Relaxed crystal structures

V64RhAl31C32 (P-6m2), relaxed in r2SCAN:
{"group": "P-6m2", "cell": {"a": 11.538, "c": 13.136}, "sites": [["V", "2g", 0, 0, 0.3364], ["V", "2h", "1/3", "2/3", 0.1635], ["V", "6n", 0.0827, 0.9173, 0.1676], ["V", "6n", 0.2501, 0.7499, 0.3347], ["V", "6n", 0.4999, 0.5001, 0.335], ["V", "6n", 0.5834, 0.4166, 0.1643], ["V", "6n", 0.7499, 0.2501, 0.3357], ["V", "6n", 0.8329, 0.1671, 0.1658], ["V", "12o", 0.0001, 0.2507, 0.3362], ["V", "12o", 0.0827, 0.4155, 0.164], ["Rh", "1a", 0, 0, 0], ["Al", "1d", "1/3", "2/3", 0.5], ["Al", "3j", 0.2488, 0.7512, 0], ["Al", "3j", 0.5, 0.5, 0], ["Al", "3j", 0.7513, 0.2487, 0], ["Al", "3k", 0.0835, 0.9165, 0.5], ["Al", "3k", 0.5832, 0.4168, 0.5], ["Al", "3k", 0.8331, 0.1669, 0.5], ["Al", "6l", 0.2412, 0.001, 0], ["Al", "6m", 0.0838, 0.4173, 0.5], ["C", "2i", "2/3", "1/3", 0.2499], ["C", "6n", 0.1667, 0.8333, 0.2501], ["C", "6n", 0.4167, 0.5833, 0.2488], ["C", "6n", 0.9161, 0.0839, 0.2514], ["C", "12o", 0.4169, 0.0833, 0.2502]]}

V64NiAl31C32 (P-6m2), relaxed in r2SCAN:
{"group": "P-6m2", "cell": {"a": 11.528, "c": 13.128}, "sites": [["V", "2g", 0, 0, 0.3363], ["V", "2h", "1/3", "2/3", 0.1634], ["V", "6n", 0.0823, 0.9177, 0.1657], ["V", "6n", 0.25, 0.75, 0.3348], ["V", "6n", 0.4998, 0.5002, 0.3351], ["V", "6n", 0.5834, 0.4166, 0.1642], ["V", "6n", 0.75, 0.25, 0.3356], ["V", "6n", 0.833, 0.167, 0.1651], ["V", "12o", 0.0002, 0.2504, 0.3359], ["V", "12o", 0.0828, 0.4158, 0.1637], ["Ni", "1a", 0, 0, 0], ["Al", "1d", "1/3", "2/3", 0.5], ["Al", "3j", 0.249, 0.751, 0], ["Al", "3j", 0.5001, 0.4999, 0], ["Al", "3j", 0.7511, 0.2489, 0], ["Al", "3k", 0.0835, 0.9165, 0.5], ["Al", "3k", 0.5832, 0.4168, 0.5], ["Al", "3k", 0.8333, 0.1667, 0.5], ["Al", "6l", 0.2401, 0.0005, 0], ["Al", "6m", 0.0838, 0.4172, 0.5], ["C", "2i", "2/3", "1/3", 0.2499], ["C", "6n", 0.1665, 0.8335, 0.2493], ["C", "6n", 0.4167, 0.5833, 0.2488], ["C", "6n", 0.9163, 0.0837, 0.2507], ["C", "12o", 0.4168, 0.0832, 0.25]]}

V64NiAl31C32 (P-6m2), relaxed in PBEsol:
{"group": "P-6m2", "cell": {"a": 11.5, "c": 13.032}, "sites": [["V", "2g", 0, 0, 0.3358], ["V", "2h", "1/3", "2/3", 0.1639], ["V", "6n", 0.0823, 0.9177, 0.1662], ["V", "6n", 0.25, 0.75, 0.3344], ["V", "6n", 0.4999, 0.5001, 0.3347], ["V", "6n", 0.5834, 0.4166, 0.1646], ["V", "6n", 0.75, 0.25, 0.3352], ["V", "6n", 0.833, 0.167, 0.1655], ["V", "12o", 0.0002, 0.2504, 0.3354], ["V", "12o", 0.0828, 0.4158, 0.1642], ["Ni", "1a", 0, 0, 0], ["Al", "1d", "1/3", "2/3", 0.5], ["Al", "3j", 0.249, 0.751, 0], ["Al", "3j", 0.5001, 0.4999, 0], ["Al", "3j", 0.7511, 0.2489, 0], ["Al", "3k", 0.0835, 0.9165, 0.5], ["Al", "3k", 0.5832, 0.4168, 0.5], ["Al", "3k", 0.8333, 0.1667, 0.5], ["Al", "6l", 0.2403, 0.0006, 0], ["Al", "6m", 0.0837, 0.4171, 0.5], ["C", "2i", "2/3", "1/3", 0.25], ["C", "6n", 0.1664, 0.8336, 0.2494], ["C", "6n", 0.4168, 0.5832, 0.2489], ["C", "6n", 0.9163, 0.0837, 0.2508], ["C", "12o", 0.4168, 0.0833, 0.25]]}

V64RhAl31C32 (P-6m2), relaxed in PBEsol:
{"group": "P-6m2", "cell": {"a": 11.509, "c": 13.04}, "sites": [["V", "2g", 0, 0, 0.336], ["V", "2h", "1/3", "2/3", 0.1639], ["V", "6n", 0.0825, 0.9175, 0.168], ["V", "6n", 0.2502, 0.7498, 0.3343], ["V", "6n", 0.4999, 0.5001, 0.3346], ["V", "6n", 0.5834, 0.4166, 0.1647], ["V", "6n", 0.7499, 0.2501, 0.3352], ["V", "6n", 0.833, 0.167, 0.1662], ["V", "12o", 0.0001, 0.2507, 0.3358], ["V", "12o", 0.0827, 0.4155, 0.1645], ["Rh", "1a", 0, 0, 0], ["Al", "1d", "1/3", "2/3", 0.5], ["Al", "3j", 0.2489, 0.7511, 0], ["Al", "3j", 0.5, 0.5, 0], ["Al", "3j", 0.7513, 0.2487, 0], ["Al", "3k", 0.0835, 0.9165, 0.5], ["Al", "3k", 0.5832, 0.4168, 0.5], ["Al", "3k", 0.833, 0.167, 0.5], ["Al", "6l", 0.2412, 0.0009, 0], ["Al", "6m", 0.0837, 0.4173, 0.5], ["C", "2i", "2/3", "1/3", 0.2499], ["C", "6n", 0.1667, 0.8333, 0.2502], ["C", "6n", 0.4168, 0.5832, 0.2488], ["C", "6n", 0.9161, 0.0839, 0.2516], ["C", "12o", 0.417, 0.0833, 0.2501]]}

V64Al31GeC32 (P-6m2), relaxed in r2SCAN:
{"group": "P-6m2", "cell": {"a": 11.544, "c": 13.093}, "sites": [["V", "2g", 0, 0, 0.3359], ["V", "2h", "1/3", "2/3", 0.1651], ["V", "6n", 0.0834, 0.9166, 0.1643], ["V", "6n", 0.2504, 0.7496, 0.3378], ["V", "6n", 0.5005, 0.4995, 0.3358], ["V", "6n", 0.5833, 0.4167, 0.1641], ["V", "6n", 0.75, 0.25, 0.3357], ["V", "6n", 0.8334, 0.1666, 0.1642], ["V", "12o", 0.0839, 0.417, 0.1648], ["V", "12o", 0.2501, 0.0002, 0.3359], ["Al", "1a", 0, 0, 0], ["Al", "3j", 0.2502, 0.7498, 0], ["Al", "3j", 0.4997, 0.5003, 0], ["Al", "3j", 0.75, 0.25, 0], ["Al", "3k", 0.0832, 0.9168, 0.5], ["Al", "3k", 0.584, 0.416, 0.5], ["Al", "3k", 0.8333, 0.1667, 0.5], ["Al", "6l", 0.0003, 0.2504, 0], ["Al", "6m", 0.0794, 0.4139, 0.5], ["Ge", "1d", "1/3", "2/3", 0.5], ["C", "2i", "2/3", "1/3", 0.2497], ["C", "6n", 0.1669, 0.8331, 0.2507], ["C", "6n", 0.4166, 0.5834, 0.2512], ["C", "6n", 0.9167, 0.0833, 0.2499], ["C", "12o", 0.4166, 0.0833, 0.2498]]}

V64CuAl31C32 (P-6m2), relaxed in r2SCAN:
{"group": "P-6m2", "cell": {"a": 11.533, "c": 13.127}, "sites": [["V", "2g", 0, 0, 0.3361], ["V", "2h", "1/3", "2/3", 0.1639], ["V", "6n", 0.0829, 0.9171, 0.1656], ["V", "6n", 0.25, 0.75, 0.3352], ["V", "6n", 0.4999, 0.5001, 0.3353], ["V", "6n", 0.5834, 0.4166, 0.1643], ["V", "6n", 0.75, 0.25, 0.3356], ["V", "6n", 0.8331, 0.1669, 0.1649], ["V", "12o", 0.0001, 0.2503, 0.3358], ["V", "12o", 0.083, 0.4164, 0.1639], ["Cu", "1a", 0, 0, 0], ["Al", "1d", "1/3", "2/3", 0.5], ["Al", "3j", 0.2494, 0.7506, 0], ["Al", "3j", 0.5001, 0.4999, 0], ["Al", "3j", 0.7507, 0.2493, 0], ["Al", "3k", 0.0834, 0.9166, 0.5], ["Al", "3k", 0.5832, 0.4168, 0.5], ["Al", "3k", 0.8333, 0.1667, 0.5], ["Al", "6l", 0.2431, 0.0002, 0], ["Al", "6m", 0.0836, 0.417, 0.5], ["C", "2i", "2/3", "1/3", 0.25], ["C", "6n", 0.1665, 0.8335, 0.2495], ["C", "6n", 0.4167, 0.5833, 0.2493], ["C", "6n", 0.9165, 0.0835, 0.2504], ["C", "12o", 0.4168, 0.0833, 0.25]]}

V64ZnAl31C32 (P-6m2), relaxed in r2SCAN:
{"group": "P-6m2", "cell": {"a": 11.541, "c": 13.119}, "sites": [["V", "2g", 0, 0, 0.3356], ["V", "2h", "1/3", "2/3", 0.1643], ["V", "6n", 0.0834, 0.9166, 0.165], ["V", "6n", 0.25, 0.75, 0.3354], ["V", "6n", 0.5, 0.5, 0.3355], ["V", "6n", 0.5834, 0.4166, 0.1644], ["V", "6n", 0.75, 0.25, 0.3356], ["V", "6n", 0.8331, 0.1669, 0.1646], ["V", "12o", 0, 0.25, 0.3356], ["V", "12o", 0.0832, 0.4167, 0.1643], ["Zn", "1a", 0, 0, 0], ["Al", "1d", "1/3", "2/3", 0.5], ["Al", "3j", 0.2498, 0.7502, 0], ["Al", "3j", 0.5001, 0.4999, 0], ["Al", "3j", 0.7502, 0.2498, 0], ["Al", "3k", 0.0833, 0.9167, 0.5], ["Al", "3k", 0.5833, 0.4167, 0.5], ["Al", "3k", 0.8334, 0.1666, 0.5], ["Al", "6l", 0, 0.2475, 0], ["Al", "6m", 0.0834, 0.4167, 0.5], ["C", "2i", "2/3", "1/3", 0.25], ["C", "6n", 0.1666, 0.8334, 0.2498], ["C", "6n", 0.4167, 0.5833, 0.2498], ["C", "6n", 0.9166, 0.0834, 0.25], ["C", "12o", 0.4167, 0.0833, 0.25]]}

V64AgAl31C32 (P-6m2), relaxed in r2SCAN:
{"group": "P-6m2", "cell": {"a": 11.543, "c": 13.145}, "sites": [["V", "2g", 0, 0, 0.3364], ["V", "2h", "1/3", "2/3", 0.1643], ["V", "6n", 0.0841, 0.9159, 0.1679], ["V", "6n", 0.2501, 0.7499, 0.3355], ["V", "6n", 0.4999, 0.5001, 0.3355], ["V", "6n", 0.5834, 0.4166, 0.1644], ["V", "6n", 0.7499, 0.2501, 0.3356], ["V", "6n", 0.833, 0.167, 0.1653], ["V", "12o", 0.0832, 0.4169, 0.1645], ["V", "12o", 0.2506, 0.0002, 0.3362], ["Ag", "1a", 0, 0, 0], ["Al", "1d", "1/3", "2/3", 0.5], ["Al", "3j", 0.2496, 0.7504, 0], ["Al", "3j", 0.5, 0.5, 0], ["Al", "3j", 0.7507, 0.2493, 0], ["Al", "3k", 0.0834, 0.9166, 0.5], ["Al", "3k", 0.5833, 0.4167, 0.5], ["Al", "3k", 0.8331, 0.1669, 0.5], ["Al", "6l", 0.0002, 0.2463, 0], ["Al", "6m", 0.0835, 0.4171, 0.5], ["C", "2i", "2/3", "1/3", 0.2499], ["C", "6n", 0.1669, 0.8331, 0.2505], ["C", "6n", 0.4166, 0.5834, 0.2499], ["C", "6n", 0.9164, 0.0836, 0.251], ["C", "12o", 0.4169, 0.0833, 0.2502]]}

V64Al31SnC32 (P-6m2), relaxed in r2SCAN:
{"group": "P-6m2", "cell": {"a": 11.556, "c": 13.123}, "sites": [["V", "2g", 0, 0, 0.3353], ["V", "2h", "1/3", "2/3", 0.1642], ["V", "6n", 0.0832, 0.9168, 0.1638], ["V", "6n", 0.249, 0.751, 0.3343], ["V", "6n", 0.5003, 0.4997, 0.3354], ["V", "6n", 0.5834, 0.4166, 0.1643], ["V", "6n", 0.7501, 0.2499, 0.3357], ["V", "6n", 0.8333, 0.1667, 0.164], ["V", "12o", 0.0832, 0.4166, 0.1641], ["V", "12o", 0.2497, 0.0005, 0.3351], ["Al", "1a", 0, 0, 0], ["Al", "3j", 0.25, 0.75, 0], ["Al", "3j", 0.5001, 0.4999, 0], ["Al", "3j", 0.7499, 0.2501, 0], ["Al", "3k", 0.0829, 0.9171, 0.5], ["Al", "3k", 0.5839, 0.4161, 0.5], ["Al", "3k", 0.8336, 0.1664, 0.5], ["Al", "6l", 0.2502, 0.0001, 0], ["Al", "6m", 0.0771, 0.4105, 0.5], ["Sn", "1d", "1/3", "2/3", 0.5], ["C", "2i", "2/3", "1/3", 0.25], ["C", "6n", 0.1664, 0.8336, 0.2493], ["C", "6n", 0.4167, 0.5833, 0.2498], ["C", "6n", 0.9168, 0.0832, 0.2493], ["C", "12o", 0.4167, 0.0834, 0.2497]]}

V64Al31C32Sb (P-6m2), relaxed in r2SCAN:
{"group": "P-6m2", "cell": {"a": 11.561, "c": 13.108}, "sites": [["V", "2g", 0, 0, 0.3353], ["V", "2h", "1/3", "2/3", 0.1646], ["V", "6n", 0.0833, 0.9167, 0.1638], ["V", "6n", 0.2493, 0.7507, 0.3355], ["V", "6n", 0.5005, 0.4995, 0.3355], ["V", "6n", 0.5834, 0.4166, 0.1642], ["V", "6n", 0.7501, 0.2499, 0.3356], ["V", "6n", 0.8333, 0.1667, 0.164], ["V", "12o", 0.0834, 0.4167, 0.1644], ["V", "12o", 0.2498, 0.0005, 0.3351], ["Al", "1a", 0, 0, 0], ["Al", "3j", 0.2501, 0.7499, 0], ["Al", "3j", 0.4999, 0.5001, 0], ["Al", "3j", 0.7499, 0.2501, 0], ["Al", "3k", 0.0828, 0.9172, 0.5], ["Al", "3k", 0.5844, 0.4156, 0.5], ["Al", "3k", 0.8337, 0.1663, 0.5], ["Al", "6l", 0.2503, 0, 0], ["Al", "6m", 0.0742, 0.4086, 0.5], ["C", "2i", "2/3", "1/3", 0.2499], ["C", "6n", 0.1665, 0.8335, 0.2497], ["C", "6n", 0.4167, 0.5833, 0.2502], ["C", "6n", 0.9168, 0.0832, 0.2492], ["C", "12o", 0.4167, 0.0834, 0.2496], ["Sb", "1d", "1/3", "2/3", 0.5]]}
